Relaxed structures: In0.5Ga0.5As0.9375Sb0.0625/In0.5Ga0.5As on InP(001)

Each layer is strained to the substrate's lattice, and an alloy is one quasirandom cell.

A superlattice of the two layers (As47Ga22In26Sb), relaxed in r2SCAN:
96
Lattice="8.3226 0 0 0 8.3226 0 0 0 35.2671" pbc="T T T"
In 0.007 4.203 0.743
In 0.008 8.272 0.75
Ga 4.164 4.207 0.759
In 4.16 8.283 0.763
As 6.144 4.173 2.183
As 2.185 4.275 2.228
As 2.078 8.203 2.346
As 6.251 8.32 2.302
In 2.103 2.113 3.734
In 6.216 2.124 3.787
Ga 2.124 6.2 3.767
In 6.212 6.207 3.808
As 0.12 6.135 5.194
As 0.013 2.186 5.301
As 4.049 6.239 5.3
As 4.143 2.077 5.358
Ga 0.047 4.197 6.69
Ga 4.124 4.164 6.667
In 0.04 8.288 6.704
Ga 4.115 8.315 6.679
As 6.226 4.238 7.976
As 2.106 4.148 8.095
As 6.115 8.235 8.081
As 2.204 0.02 8.201
Ga 6.107 6.199 9.436
Ga 2.128 2.12 9.545
In 6.215 2.11 9.539
Ga 2.199 6.211 9.461
Sb 8.311 6.247 10.832
As 0.119 2.079 10.942
As 4.154 6.137 10.938
As 4.058 2.182 11.051
Ga 4.117 4.191 12.458
In 4.123 8.289 12.468
In 0.06 0.048 12.565
In 0.047 4.116 12.554
As 6.113 4.145 13.879
As 6.226 0.026 14.002
As 2.215 4.248 14.031
As 2.12 8.231 14.156
In 6.173 2.126 15.525
Ga 2.13 6.2 15.535
In 6.213 6.207 15.476
In 2.147 2.116 15.576
As 0.089 6.139 16.911
As 8.3 2.191 17.031
As 4.09 6.239 17.031
As 4.186 2.078 17.198
Ga 0.001 4.204 18.418
In 8.318 8.29 18.429
Ga 4.159 4.207 18.452
Ga 4.159 8.272 18.463
As 2.073 4.174 19.765
As 6.246 4.27 19.803
As 6.138 8.212 19.914
As 2.179 8.32 19.876
In 6.208 2.116 21.328
Ga 6.205 6.203 21.329
In 2.122 2.124 21.376
In 2.108 6.208 21.389
As 8.197 6.24 22.752
As 8.313 2.075 22.86
As 4.281 6.137 22.862
As 4.179 2.192 22.978
Ga 4.209 4.202 24.375
In 8.28 4.194 24.367
In 4.203 8.29 24.372
In 8.271 8.282 24.374
As 2.185 4.269 25.768
As 6.139 4.165 25.892
As 2.076 8.214 25.881
As 6.235 0.006 26.006
In 2.112 2.114 27.277
Ga 6.2 2.119 27.3
Ga 2.116 6.205 27.271
Ga 6.209 6.213 27.286
As 8.321 6.14 28.582
As 8.214 2.185 28.685
As 4.165 6.238 28.686
As 4.262 2.077 28.793
Ga 4.194 4.191 30.088
Ga 8.277 4.197 30.075
Ga 4.203 8.284 30.1
In 8.28 8.291 30.095
As 2.074 4.163 31.358
As 2.188 0.005 31.47
As 6.235 4.257 31.501
As 6.131 8.22 31.613
In 2.12 2.123 32.982
In 6.2 2.113 33.038
In 2.108 6.206 32.974
Ga 6.195 6.2 33.01
As 8.226 6.239 34.383
As 0.024 2.074 34.514
As 4.24 6.137 34.507
As 4.133 2.189 34.638
